Relaxed structures from a DFT study of an adlayer of NO on Mo/Si-terminated tetragonal MoSi2(110)

They can include metastable forms and reference structures, such as a clean host or a free molecule. Learned potentials proposed many of the starting structures, and made any amorphous part.

A slab (Mo28NOSi56), relaxed in rev-vdW-DF2 with the first 42 atoms held:
86
Lattice="12.0174 0 0 -6.0044 10.4182 0 0 0 22.5" pbc="T T F"
Si 10.746 0.245 6
Mo 8.155 0.744 6
Si 5.564 1.243 6
Si 3.021 1.733 6
Mo 0.43 2.232 6
Si 9.857 2.732 6
Si 7.314 3.222 6
Mo 4.723 3.721 6
Si 2.132 4.22 6
Si -0.411 4.71 6
Mo -3.002 5.209 6
Si 6.424 5.708 6
Si 3.881 6.198 6
Mo 1.29 6.697 6
Si -1.301 7.197 6
Si -3.844 7.686 6
Mo 5.583 8.186 6
Si 2.992 8.685 6
Si 0.449 9.175 6
Mo -2.142 9.674 6
Si -4.733 10.173 6
Mo 0 0 8.274
Si 9.426 0.499 8.274
Si 6.884 0.989 8.274
Mo 4.293 1.488 8.274
Si 1.702 1.988 8.274
Si -0.841 2.477 8.274
Mo 8.585 2.977 8.274
Si 5.994 3.476 8.274
Si 3.451 3.966 8.274
Mo 0.86 4.465 8.274
Si -1.731 4.964 8.274
Si 7.744 5.454 8.274
Mo 5.153 5.953 8.274
Si 2.562 6.452 8.274
Si 0.019 6.942 8.274
Mo -2.572 7.441 8.274
Si 6.854 7.941 8.274
Si 4.312 8.431 8.274
Mo 1.721 8.93 8.274
Si -0.871 9.429 8.274
Si -3.413 9.919 8.274
Mo 8.155 0.744 10.508
Mo 0.43 2.232 10.512
Mo 4.729 3.742 10.541
Mo -3.002 5.21 10.527
Si 6.436 5.707 10.541
Si 3.87 6.2 10.541
Mo 1.29 6.696 10.527
Mo 5.577 8.164 10.541
Mo -2.141 9.674 10.512
Si 10.747 0.246 10.566
Si 5.563 1.242 10.566
Si 3.022 1.731 10.569
Si 9.859 2.729 10.566
Si 7.315 3.22 10.572
Si 2.13 4.217 10.571
Si -0.414 4.707 10.571
Si -1.298 7.199 10.571
Si -3.842 7.69 10.571
Si 2.991 8.687 10.571
Si 0.447 9.177 10.566
Si -4.733 10.175 10.569
Mo 4.299 1.5 12.719
Mo 8.588 2.97 12.716
Mo 0.862 4.454 12.716
Mo -2.573 7.452 12.715
Mo 1.718 8.936 12.716
Mo 6.007 10.406 12.719
Si 9.396 0.506 12.816
Si 6.914 0.982 12.816
Si 1.661 1.981 12.829
Si -0.814 2.472 12.82
Si 5.989 3.435 12.84
Si 3.444 3.922 12.833
Si -1.752 4.976 12.847
Si 7.794 5.446 12.837
Si 2.512 6.46 12.837
Si 0.04 6.931 12.847
Si 6.862 7.985 12.832
Si 4.316 8.471 12.839
Si -0.898 9.434 12.82
Si -3.373 9.925 12.829
Mo 5.153 5.954 12.866
N 5.153 5.958 14.717
O 5.154 5.961 15.899

A slab (Mo28NOSi56), relaxed in rev-vdW-DF2 with the first 42 atoms held:
86
Lattice="12.0174 0 0 -6.0044 10.4182 0 0 0 22.5" pbc="T T F"
Si 10.746 0.245 6
Mo 8.155 0.744 6
Si 5.564 1.243 6
Si 3.021 1.733 6
Mo 0.43 2.232 6
Si 9.857 2.732 6
Si 7.314 3.222 6
Mo 4.723 3.721 6
Si 2.132 4.22 6
Si -0.411 4.71 6
Mo -3.002 5.209 6
Si 6.424 5.708 6
Si 3.881 6.198 6
Mo 1.29 6.697 6
Si -1.301 7.197 6
Si -3.844 7.686 6
Mo 5.583 8.186 6
Si 2.992 8.685 6
Si 0.449 9.175 6
Mo -2.142 9.674 6
Si -4.733 10.173 6
Mo 0 0 8.274
Si 9.426 0.499 8.274
Si 6.884 0.989 8.274
Mo 4.293 1.488 8.274
Si 1.702 1.988 8.274
Si -0.841 2.477 8.274
Mo 8.585 2.977 8.274
Si 5.994 3.476 8.274
Si 3.451 3.966 8.274
Mo 0.86 4.465 8.274
Si -1.731 4.964 8.274
Si 7.744 5.454 8.274
Mo 5.153 5.953 8.274
Si 2.562 6.452 8.274
Si 0.019 6.942 8.274
Mo -2.572 7.441 8.274
Si 6.854 7.941 8.274
Si 4.312 8.431 8.274
Mo 1.721 8.93 8.274
Si -0.871 9.429 8.274
Si -3.413 9.919 8.274
Mo 8.153 0.752 10.503
Mo 0.427 2.223 10.537
Mo 4.721 3.714 10.501
Mo -3.002 5.213 10.514
Mo 1.286 6.697 10.527
Mo -2.127 9.677 10.498
Si 10.738 0.244 10.584
Si 5.572 1.245 10.551
Si 3.022 1.738 10.564
Si 9.855 2.739 10.563
Si 7.31 3.228 10.558
Si 2.13 4.22 10.571
Si -0.414 4.713 10.567
Si 6.427 5.705 10.563
Si 3.872 6.195 10.567
Si -1.302 7.197 10.566
Si -3.843 7.7 10.561
Mo 5.591 8.204 10.587
Si 3 8.694 10.574
Si 0.451 9.175 10.563
Si -4.72 10.172 10.568
Mo 4.308 1.485 12.694
Mo 8.583 2.984 12.707
Mo 0.842 4.449 12.719
Mo 5.136 5.882 12.695
Mo -2.593 7.471 12.706
Mo 1.731 8.948 12.704
Mo 0.004 0.044 12.795
Si 9.347 0.533 12.81
Si 6.889 0.997 12.808
Si 1.69 1.993 12.848
Si -0.843 2.48 12.823
Si 5.97 3.456 12.805
Si 3.463 3.921 12.809
Si -1.755 4.991 12.819
Si 7.761 5.406 12.838
Si 0.026 6.941 12.837
Si -0.868 9.438 12.822
Si -3.333 9.952 12.765
Si 2.505 6.402 12.861
Si 6.88 7.726 12.927
Si 4.175 8.223 12.951
O 6.462 8.916 14.225
N 4.995 9.303 14.153

A slab (Mo28NOSi56), relaxed in rev-vdW-DF2 with the first 42 atoms held:
86
Lattice="12.0174 0 0 -6.0044 10.4182 0 0 0 22.5" pbc="T T F"
Si 10.746 0.245 6
Mo 8.155 0.744 6
Si 5.564 1.243 6
Si 3.021 1.733 6
Mo 0.43 2.232 6
Si 9.857 2.732 6
Si 7.314 3.222 6
Mo 4.723 3.721 6
Si 2.132 4.22 6
Si -0.411 4.71 6
Mo -3.002 5.209 6
Si 6.424 5.708 6
Si 3.881 6.198 6
Mo 1.29 6.697 6
Si -1.301 7.197 6
Si -3.844 7.686 6
Mo 5.583 8.186 6
Si 2.992 8.685 6
Si 0.449 9.175 6
Mo -2.142 9.674 6
Si -4.733 10.173 6
Mo 0 0 8.274
Si 9.426 0.499 8.274
Si 6.884 0.989 8.274
Mo 4.293 1.488 8.274
Si 1.702 1.988 8.274
Si -0.841 2.477 8.274
Mo 8.585 2.977 8.274
Si 5.994 3.476 8.274
Si 3.451 3.966 8.274
Mo 0.86 4.465 8.274
Si -1.731 4.964 8.274
Si 7.744 5.454 8.274
Mo 5.153 5.953 8.274
Si 2.562 6.452 8.274
Si 0.019 6.942 8.274
Mo -2.572 7.441 8.274
Si 6.854 7.941 8.274
Si 4.312 8.431 8.274
Mo 1.721 8.93 8.274
Si -0.871 9.429 8.274
Si -3.413 9.919 8.274
Mo 8.153 0.755 10.509
Mo 0.425 2.212 10.479
Mo 4.715 3.729 10.528
Mo 9.009 5.21 10.518
Mo 5.59 8.194 10.538
Mo -2.129 9.671 10.519
Si 10.747 0.26 10.553
Si 5.565 1.255 10.562
Si 3.023 1.724 10.557
Si 9.851 2.734 10.55
Si 7.301 3.226 10.558
Si 2.114 4.186 10.571
Si -0.425 4.689 10.565
Si 6.426 5.714 10.581
Si 3.877 6.195 10.581
Mo 1.291 6.678 10.594
Si -1.3 7.182 10.559
Si -3.836 7.692 10.587
Si 3.002 8.696 10.556
Si 0.453 9.185 10.566
Si -4.717 10.172 10.555
Mo 0.047 0.042 12.7
Mo 4.296 1.506 12.714
Mo 8.558 2.979 12.699
Mo 0.797 4.363 12.723
Mo 5.122 5.996 12.738
Mo -2.532 7.439 12.732
Mo 1.787 8.987 12.697
Si 9.415 0.567 12.826
Si 6.895 0.969 12.803
Si 1.7 2.011 12.77
Si -0.861 2.444 12.765
Si 5.975 3.549 12.82
Si 3.46 3.968 12.837
Si -1.776 4.948 12.819
Si 7.747 5.455 12.831
Si 4.442 8.657 12.814
Si -0.852 9.488 12.821
Si -3.379 9.905 12.828
Si 2.434 6.3 12.921
Si -0.004 7.071 12.9
Si 6.874 7.982 12.897
N 3.436 7.52 13.633
O 1.029 6.135 14.017

A slab (Mo28NOSi56), relaxed in rev-vdW-DF2 with the first 42 atoms held:
86
Lattice="12.0174 0 0 -6.0044 10.4182 0 0 0 22.5" pbc="T T F"
Si 10.746 0.245 6
Mo 8.155 0.744 6
Si 5.564 1.243 6
Si 3.021 1.733 6
Mo 0.43 2.232 6
Si 9.857 2.732 6
Si 7.314 3.222 6
Mo 4.723 3.721 6
Si 2.132 4.22 6
Si -0.411 4.71 6
Mo -3.002 5.209 6
Si 6.424 5.708 6
Si 3.881 6.198 6
Mo 1.29 6.697 6
Si -1.301 7.197 6
Si -3.844 7.686 6
Mo 5.583 8.186 6
Si 2.992 8.685 6
Si 0.449 9.175 6
Mo -2.142 9.674 6
Si -4.733 10.173 6
Mo 0 0 8.274
Si 9.426 0.499 8.274
Si 6.884 0.989 8.274
Mo 4.293 1.488 8.274
Si 1.702 1.988 8.274
Si -0.841 2.477 8.274
Mo 8.585 2.977 8.274
Si 5.994 3.476 8.274
Si 3.451 3.966 8.274
Mo 0.86 4.465 8.274
Si -1.731 4.964 8.274
Si 7.744 5.454 8.274
Mo 5.153 5.953 8.274
Si 2.562 6.452 8.274
Si 0.019 6.942 8.274
Mo -2.572 7.441 8.274
Si 6.854 7.941 8.274
Si 4.312 8.431 8.274
Mo 1.721 8.93 8.274
Si -0.871 9.429 8.274
Si -3.413 9.919 8.274
Mo 8.154 0.739 10.514
Mo 0.431 2.234 10.516
Mo 4.719 3.727 10.52
Mo 1.29 6.692 10.521
Mo 5.587 8.186 10.514
Mo -2.141 9.689 10.507
Si 10.738 0.242 10.567
Si 5.569 1.241 10.567
Si 3.02 1.738 10.565
Si 9.864 2.718 10.573
Si 7.3 3.213 10.575
Si 2.131 4.223 10.576
Si -0.409 4.702 10.558
Mo 9.012 5.189 10.574
Si 6.423 5.705 10.556
Si 3.886 6.202 10.572
Si -1.298 7.203 10.566
Si -3.843 7.697 10.564
Si 2.997 8.677 10.555
Si 0.444 9.171 10.556
Si -4.733 10.178 10.565
Mo 12.002 0.011 12.714
Mo 4.297 1.506 12.71
Mo 0.842 4.462 12.727
Mo 5.181 5.955 12.724
Mo -2.555 7.535 12.697
Mo 1.727 8.909 12.695
Si 9.378 0.472 12.832
Si 6.923 0.946 12.833
Si 1.679 1.991 12.833
Si -0.795 2.465 12.814
Mo 8.569 2.901 12.799
Si 5.944 3.48 12.819
Si 2.554 6.445 12.829
Si 0.044 6.982 12.848
Si 6.845 8 12.838
Si 4.327 8.428 12.815
Si -0.869 9.473 12.808
Si -3.401 9.958 12.809
Si 3.481 3.98 12.853
Si -1.63 5.09 12.886
Si 7.702 5.605 12.888
N 8.918 4.67 13.983
O 8.704 3.55 14.758

A slab (Mo28N3O3Si56), relaxed in rev-vdW-DF2 with the first 42 atoms held:
90
Lattice="12.0174 0 0 -6.0044 10.4182 0 0 0 22.5" pbc="T T F"
Si 10.746 0.245 6
Mo 8.155 0.744 6
Si 5.564 1.243 6
Si 3.021 1.733 6
Mo 0.43 2.232 6
Si 9.857 2.732 6
Si 7.314 3.222 6
Mo 4.723 3.721 6
Si 2.132 4.22 6
Si -0.411 4.71 6
Mo -3.002 5.209 6
Si 6.424 5.708 6
Si 3.881 6.198 6
Mo 1.29 6.697 6
Si -1.301 7.197 6
Si -3.844 7.686 6
Mo 5.583 8.186 6
Si 2.992 8.685 6
Si 0.449 9.175 6
Mo -2.142 9.674 6
Si -4.733 10.173 6
Mo 0 0 8.274
Si 9.426 0.499 8.274
Si 6.884 0.989 8.274
Mo 4.293 1.488 8.274
Si 1.702 1.988 8.274
Si -0.841 2.477 8.274
Mo 8.585 2.977 8.274
Si 5.994 3.476 8.274
Si 3.451 3.966 8.274
Mo 0.86 4.465 8.274
Si -1.731 4.964 8.274
Si 7.744 5.454 8.274
Mo 5.153 5.953 8.274
Si 2.562 6.452 8.274
Si 0.019 6.942 8.274
Mo -2.572 7.441 8.274
Si 6.854 7.941 8.274
Si 4.312 8.431 8.274
Mo 1.721 8.93 8.274
Si -0.871 9.429 8.274
Si -3.413 9.919 8.274
Si 10.735 0.246 10.547
Mo 8.148 0.716 10.54
Mo 0.421 2.2 10.541
Mo 4.727 3.746 10.535
Mo -3.003 5.21 10.512
Si 6.438 5.704 10.546
Si 3.87 6.196 10.547
Mo 1.293 6.72 10.543
Si 2.993 8.681 10.537
Mo -2.142 9.669 10.526
Si -4.719 10.17 10.55
Si 5.564 1.248 10.567
Si 3.021 1.735 10.566
Si 9.855 2.731 10.565
Si 7.314 3.221 10.561
Si 2.128 4.213 10.563
Si -0.412 4.702 10.564
Si -1.296 7.189 10.567
Si -3.834 7.681 10.558
Mo 5.589 8.184 10.555
Si 0.433 9.175 10.554
Mo 4.297 1.504 12.701
Mo 8.579 2.965 12.699
Mo 0.866 4.453 12.7
Mo -2.568 7.433 12.701
Si 9.401 0.548 12.82
Si 1.71 2.03 12.841
Si -0.838 2.54 12.842
Si 5.994 3.429 12.831
Si 3.447 3.914 12.842
Si 7.795 5.435 12.824
Si 2.517 6.398 12.827
Si 6.912 7.936 12.809
Si 4.299 8.428 12.78
Si -0.91 9.435 12.838
Si -3.357 9.917 12.847
Si 6.88 1.032 12.858
Si -1.755 4.963 12.851
Mo 5.16 5.981 12.866
Si -0.004 6.873 12.852
Mo 1.722 8.922 12.864
Mo 6.001 10.387 12.87
N 0.028 0.066 14.725
N 5.193 5.875 14.721
N 1.619 8.916 14.717
O 0.06 0.126 15.902
O 5.221 5.803 15.897
O 1.529 8.916 15.893

A slab (Mo28N3O3Si56), relaxed in rev-vdW-DF2 with the first 42 atoms held:
90
Lattice="12.0174 0 0 -6.0044 10.4182 0 0 0 22.5" pbc="T T F"
Si 10.746 0.245 6
Mo 8.155 0.744 6
Si 5.564 1.243 6
Si 3.021 1.733 6
Mo 0.43 2.232 6
Si 9.857 2.732 6
Si 7.314 3.222 6
Mo 4.723 3.721 6
Si 2.132 4.22 6
Si -0.411 4.71 6
Mo -3.002 5.209 6
Si 6.424 5.708 6
Si 3.881 6.198 6
Mo 1.29 6.697 6
Si -1.301 7.197 6
Si -3.844 7.686 6
Mo 5.583 8.186 6
Si 2.992 8.685 6
Si 0.449 9.175 6
Mo -2.142 9.674 6
Si -4.733 10.173 6
Mo 0 0 8.274
Si 9.426 0.499 8.274
Si 6.884 0.989 8.274
Mo 4.293 1.488 8.274
Si 1.702 1.988 8.274
Si -0.841 2.477 8.274
Mo 8.585 2.977 8.274
Si 5.994 3.476 8.274
Si 3.451 3.966 8.274
Mo 0.86 4.465 8.274
Si -1.731 4.964 8.274
Si 7.744 5.454 8.274
Mo 5.153 5.953 8.274
Si 2.562 6.452 8.274
Si 0.019 6.942 8.274
Mo -2.572 7.441 8.274
Si 6.854 7.941 8.274
Si 4.312 8.431 8.274
Mo 1.721 8.93 8.274
Si -0.871 9.429 8.274
Si -3.413 9.919 8.274
Mo 8.147 0.72 10.542
Mo 4.742 3.749 10.514
Mo -3.006 5.219 10.507
Si 6.444 5.708 10.533
Si 3.873 6.205 10.54
Mo 5.577 8.161 10.528
Si 3 8.685 10.543
Si 0.435 9.179 10.546
Mo -2.141 9.677 10.516
Si 10.741 0.249 10.566
Si 5.563 1.244 10.563
Si 3.025 1.745 10.559
Mo 0.443 2.256 10.579
Si 9.865 2.742 10.567
Si 7.318 3.219 10.557
Si 2.141 4.219 10.562
Si -0.422 4.706 10.59
Mo 1.288 6.707 10.561
Si -1.302 7.202 10.562
Si -3.847 7.697 10.553
Si -4.728 10.177 10.566
Mo 4.285 1.528 12.701
Mo 8.588 2.98 12.691
Si 3.507 3.965 12.747
Mo -2.577 7.45 12.688
Mo 5.992 10.352 12.691
Si 6.882 1.042 12.841
Si 6.009 3.433 12.828
Mo 0.871 4.503 12.796
Si -1.824 4.993 12.831
Si 7.769 5.459 12.807
Mo 5.166 5.952 12.844
Si 2.537 6.426 12.828
Si -0.03 6.895 12.845
Si 6.883 7.968 12.816
Si 4.327 8.434 12.793
Si -0.919 9.445 12.811
Si 9.398 0.492 12.858
Si 1.736 1.769 12.937
Si -0.963 2.295 12.935
Mo 1.705 8.912 12.867
Si -3.398 9.877 12.873
O 1.306 2.961 14.232
N -0.155 3.347 14.164
N 5.239 5.923 14.699
N 1.628 8.973 14.721
O 5.307 5.9 15.876
O 1.567 9.021 15.897

A slab (Mo28N3O3Si56), relaxed in rev-vdW-DF2 with the first 42 atoms held:
90
Lattice="12.0174 0 0 -6.0044 10.4182 0 0 0 22.5" pbc="T T F"
Si 10.746 0.245 6
Mo 8.155 0.744 6
Si 5.564 1.243 6
Si 3.021 1.733 6
Mo 0.43 2.232 6
Si 9.857 2.732 6
Si 7.314 3.222 6
Mo 4.723 3.721 6
Si 2.132 4.22 6
Si -0.411 4.71 6
Mo -3.002 5.209 6
Si 6.424 5.708 6
Si 3.881 6.198 6
Mo 1.29 6.697 6
Si -1.301 7.197 6
Si -3.844 7.686 6
Mo 5.583 8.186 6
Si 2.992 8.685 6
Si 0.449 9.175 6
Mo -2.142 9.674 6
Si -4.733 10.173 6
Mo 0 0 8.274
Si 9.426 0.499 8.274
Si 6.884 0.989 8.274
Mo 4.293 1.488 8.274
Si 1.702 1.988 8.274
Si -0.841 2.477 8.274
Mo 8.585 2.977 8.274
Si 5.994 3.476 8.274
Si 3.451 3.966 8.274
Mo 0.86 4.465 8.274
Si -1.731 4.964 8.274
Si 7.744 5.454 8.274
Mo 5.153 5.953 8.274
Si 2.562 6.452 8.274
Si 0.019 6.942 8.274
Mo -2.572 7.441 8.274
Si 6.854 7.941 8.274
Si 4.312 8.431 8.274
Mo 1.721 8.93 8.274
Si -0.871 9.429 8.274
Si -3.413 9.919 8.274
Si 10.734 0.247 10.546
Mo 8.146 0.715 10.544
Mo 0.426 2.201 10.538
Mo 4.722 3.72 10.501
Mo -2.998 5.238 10.539
Mo 1.299 6.725 10.544
Si -1.289 7.193 10.546
Si -3.855 7.685 10.548
Mo 5.587 8.206 10.546
Si 3.002 8.68 10.548
Si 0.439 9.178 10.548
Mo -2.147 9.651 10.546
Si -4.722 10.173 10.548
Si 5.566 1.251 10.568
Si 3.022 1.739 10.563
Si 9.856 2.734 10.562
Si 7.314 3.223 10.559
Si 2.131 4.216 10.559
Si -0.411 4.706 10.562
Si 6.423 5.7 10.563
Si 3.879 6.188 10.568
Mo 4.291 1.494 12.703
Mo 8.592 2.978 12.695
Mo 0.852 4.459 12.695
Mo 5.153 5.944 12.703
Si 9.41 0.547 12.816
Si 1.722 2.054 12.836
Si -0.828 2.527 12.844
Si 5.968 3.479 12.824
Si 3.476 3.959 12.824
Si -1.745 4.91 12.844
Si 7.722 5.383 12.836
Si 0.035 6.89 12.816
Si 6.823 7.898 12.826
Si 4.325 8.373 12.828
Si -0.885 9.482 12.828
Si -3.382 9.958 12.826
Si 6.893 1.052 12.856
Si 2.552 6.386 12.856
Mo -2.568 7.452 12.863
Mo 1.72 8.928 12.867
Mo 6.008 10.404 12.863
N 0.03 0.108 14.716
N -2.604 7.327 14.716
N 1.72 8.927 14.725
O 0.056 0.183 15.892
O -2.631 7.251 15.892
O 1.72 8.926 15.903

A slab (Mo28N7O7Si56), relaxed in rev-vdW-DF2 with the first 42 atoms held:
98
Lattice="12.0174 0 0 -6.0044 10.4182 0 0 0 22.5" pbc="T T F"
Si 10.746 0.245 6
Mo 8.155 0.744 6
Si 5.564 1.243 6
Si 3.021 1.733 6
Mo 0.43 2.232 6
Si 9.857 2.732 6
Si 7.314 3.222 6
Mo 4.723 3.721 6
Si 2.132 4.22 6
Si -0.411 4.71 6
Mo -3.002 5.209 6
Si 6.424 5.708 6
Si 3.881 6.198 6
Mo 1.29 6.697 6
Si -1.301 7.197 6
Si -3.844 7.686 6
Mo 5.583 8.186 6
Si 2.992 8.685 6
Si 0.449 9.175 6
Mo -2.142 9.674 6
Si -4.733 10.173 6
Mo 0 0 8.274
Si 9.426 0.499 8.274
Si 6.884 0.989 8.274
Mo 4.293 1.488 8.274
Si 1.702 1.988 8.274
Si -0.841 2.477 8.274
Mo 8.585 2.977 8.274
Si 5.994 3.476 8.274
Si 3.451 3.966 8.274
Mo 0.86 4.465 8.274
Si -1.731 4.964 8.274
Si 7.744 5.454 8.274
Mo 5.153 5.953 8.274
Si 2.562 6.452 8.274
Si 0.019 6.942 8.274
Mo -2.572 7.441 8.274
Si 6.854 7.941 8.274
Si 4.312 8.431 8.274
Mo 1.721 8.93 8.274
Si -0.871 9.429 8.274
Si -3.413 9.919 8.274
Si 10.732 0.247 10.534
Si 5.578 1.24 10.534
Si 3.007 1.736 10.534
Si 9.87 2.728 10.533
Si 7.299 3.224 10.534
Si 2.146 4.216 10.534
Si -0.425 4.712 10.534
Si 6.438 5.705 10.533
Si 3.867 6.2 10.534
Si -1.287 7.193 10.534
Si -3.858 7.689 10.534
Si 3.006 8.681 10.534
Si 0.435 9.177 10.534
Si -4.719 10.17 10.533
Mo 8.155 0.743 10.57
Mo 0.43 2.232 10.57
Mo 4.723 3.72 10.57
Mo -3.002 5.208 10.57
Mo 1.29 6.697 10.57
Mo 5.583 8.185 10.57
Mo -2.142 9.673 10.57
Si 9.422 0.501 12.804
Si 6.888 0.988 12.804
Si 1.697 1.989 12.804
Si -0.837 2.477 12.804
Si 5.99 3.478 12.804
Si 3.456 3.965 12.804
Si -1.735 4.966 12.804
Si 7.748 5.453 12.804
Si 2.557 6.454 12.804
Si 0.024 6.941 12.804
Si 6.85 7.942 12.804
Si 4.316 8.43 12.804
Si -0.875 9.431 12.804
Si -3.409 9.918 12.804
Mo 0 -0.001 12.922
Mo 4.293 1.488 12.922
Mo 8.585 2.976 12.922
Mo 0.86 4.464 12.922
Mo 5.152 5.953 12.922
Mo -2.572 7.441 12.922
Mo 1.72 8.929 12.922
N 0.001 0.009 14.779
N 4.294 1.497 14.779
N 8.585 2.985 14.779
N 0.863 4.474 14.78
N 5.152 5.963 14.779
N -2.57 7.453 14.779
N 1.72 8.941 14.779
O 0.001 0.018 15.955
O 4.295 1.505 15.955
O 8.585 2.993 15.955
O 0.865 4.483 15.955
O 5.15 5.972 15.955
O -2.568 7.464 15.955
O 1.72 8.951 15.955

A slab (Mo28N7O7Si56), relaxed in rev-vdW-DF2 with the first 42 atoms held:
98
Lattice="12.0174 0 0 -6.0044 10.4182 0 0 0 22.5" pbc="T T F"
Si 10.746 0.245 6
Mo 8.155 0.744 6
Si 5.564 1.243 6
Si 3.021 1.733 6
Mo 0.43 2.232 6
Si 9.857 2.732 6
Si 7.314 3.222 6
Mo 4.723 3.721 6
Si 2.132 4.22 6
Si -0.411 4.71 6
Mo -3.002 5.209 6
Si 6.424 5.708 6
Si 3.881 6.198 6
Mo 1.29 6.697 6
Si -1.301 7.197 6
Si -3.844 7.686 6
Mo 5.583 8.186 6
Si 2.992 8.685 6
Si 0.449 9.175 6
Mo -2.142 9.674 6
Si -4.733 10.173 6
Mo 0 0 8.274
Si 9.426 0.499 8.274
Si 6.884 0.989 8.274
Mo 4.293 1.488 8.274
Si 1.702 1.988 8.274
Si -0.841 2.477 8.274
Mo 8.585 2.977 8.274
Si 5.994 3.476 8.274
Si 3.451 3.966 8.274
Mo 0.86 4.465 8.274
Si -1.731 4.964 8.274
Si 7.744 5.454 8.274
Mo 5.153 5.953 8.274
Si 2.562 6.452 8.274
Si 0.019 6.942 8.274
Mo -2.572 7.441 8.274
Si 6.854 7.941 8.274
Si 4.312 8.431 8.274
Mo 1.721 8.93 8.274
Si -0.871 9.429 8.274
Si -3.413 9.919 8.274
Si 5.57 1.26 10.494
Si 3.006 1.734 10.504
Si 9.865 2.725 10.544
Si 7.328 3.217 10.548
Mo 4.716 3.711 10.536
Si 2.132 4.23 10.525
Si -0.423 4.715 10.543
Si 6.439 5.707 10.541
Si 3.868 6.195 10.532
Mo 1.296 6.738 10.536
Si -1.289 7.186 10.537
Si -3.834 7.689 10.512
Si 2.997 8.692 10.516
Si 0.435 9.176 10.525
Mo -2.133 9.682 10.544
Si 10.772 0.25 10.563
Mo 8.14 0.723 10.599
Mo 0.44 2.215 10.572
Mo -3.001 5.232 10.57
Si -4.736 10.184 10.585
Mo 5.59 8.171 10.656
Mo 0.877 4.533 12.627
Mo 8.635 3.012 12.744
Si 5.98 3.494 12.725
Si -3.351 9.933 12.749
Si 9.405 0.423 12.797
Si 3.409 4.037 12.802
Si 2.492 6.403 12.837
Si 0.021 6.89 12.806
Si -0.893 9.401 12.776
Mo 11.993 0.005 12.889
Si 6.782 0.897 12.851
Mo 4.303 1.5 12.86
Si 1.805 2.198 12.886
Si -0.767 2.659 12.879
Si -1.715 4.941 12.894
Si 7.796 5.361 12.879
Mo 5.154 5.877 12.882
Mo -2.581 7.485 12.913
Si 6.902 7.823 12.871
Si 4.18 8.254 12.866
Mo 1.705 8.903 12.869
N 1.038 1.235 14.194
N 7.573 1.836 14.173
N 4.973 9.152 14.206
O 8.968 1.471 14.255
O -0.344 1.613 14.344
O 6.37 8.804 14.302
N 4.293 1.586 14.722
N 5.176 5.993 14.735
N 1.675 8.992 14.722
N -2.542 7.325 14.759
O 4.281 1.64 15.889
O 5.182 6.085 15.904
O -2.512 7.22 15.928
O 1.656 9.075 15.889

A slab (Mo28N7O7Si56), relaxed in rev-vdW-DF2 with the first 42 atoms held:
98
Lattice="12.0174 0 0 -6.0044 10.4182 0 0 0 22.5" pbc="T T F"
Si 10.746 0.245 6
Mo 8.155 0.744 6
Si 5.564 1.243 6
Si 3.021 1.733 6
Mo 0.43 2.232 6
Si 9.857 2.732 6
Si 7.314 3.222 6
Mo 4.723 3.721 6
Si 2.132 4.22 6
Si -0.411 4.71 6
Mo -3.002 5.209 6
Si 6.424 5.708 6
Si 3.881 6.198 6
Mo 1.29 6.697 6
Si -1.301 7.197 6
Si -3.844 7.686 6
Mo 5.583 8.186 6
Si 2.992 8.685 6
Si 0.449 9.175 6
Mo -2.142 9.674 6
Si -4.733 10.173 6
Mo 0 0 8.274
Si 9.426 0.499 8.274
Si 6.884 0.989 8.274
Mo 4.293 1.488 8.274
Si 1.702 1.988 8.274
Si -0.841 2.477 8.274
Mo 8.585 2.977 8.274
Si 5.994 3.476 8.274
Si 3.451 3.966 8.274
Mo 0.86 4.465 8.274
Si -1.731 4.964 8.274
Si 7.744 5.454 8.274
Mo 5.153 5.953 8.274
Si 2.562 6.452 8.274
Si 0.019 6.942 8.274
Mo -2.572 7.441 8.274
Si 6.854 7.941 8.274
Si 4.312 8.431 8.274
Mo 1.721 8.93 8.274
Si -0.871 9.429 8.274
Si -3.413 9.919 8.274
Si 10.732 0.248 10.534
Si 5.578 1.24 10.534
Si 3.007 1.736 10.534
Si 9.871 2.729 10.534
Si 7.3 3.225 10.534
Si 2.146 4.217 10.534
Si -0.425 4.713 10.534
Si 6.438 5.705 10.534
Si 3.867 6.201 10.534
Si -1.287 7.194 10.534
Si -3.858 7.689 10.533
Si 3.006 8.682 10.534
Si 0.435 9.178 10.534
Si -4.719 10.17 10.534
Mo 8.155 0.744 10.57
Mo 0.43 2.232 10.57
Mo 4.723 3.721 10.57
Mo -3.002 5.209 10.57
Mo 1.29 6.697 10.57
Mo 5.583 8.186 10.57
Mo -2.142 9.674 10.57
Si 9.422 0.5 12.804
Si 6.888 0.988 12.804
Si 1.697 1.989 12.804
Si -0.837 2.476 12.804
Si 5.99 3.477 12.804
Si 3.455 3.965 12.804
Si -1.735 4.965 12.804
Si 7.748 5.453 12.804
Si 2.557 6.454 12.804
Si 0.023 6.941 12.804
Si 6.85 7.942 12.804
Si 4.316 8.43 12.804
Si -0.875 9.43 12.804
Si -3.409 9.918 12.804
Mo 0 0 12.922
Mo 4.293 1.488 12.922
Mo 8.585 2.977 12.922
Mo 0.86 4.465 12.922
Mo 5.153 5.953 12.922
Mo -2.572 7.442 12.922
Mo 1.72 8.93 12.922
N 0.002 0.001 14.78
N 4.294 1.489 14.779
N 8.586 2.978 14.78
N 0.863 4.465 14.779
N 5.154 5.954 14.78
N -2.567 7.442 14.779
N 1.721 8.93 14.779
O 0.004 0.002 15.955
O 4.295 1.49 15.955
O 8.587 2.979 15.955
O 0.865 4.466 15.955
O 5.155 5.954 15.955
O -2.563 7.444 15.955
O 1.722 8.929 15.955
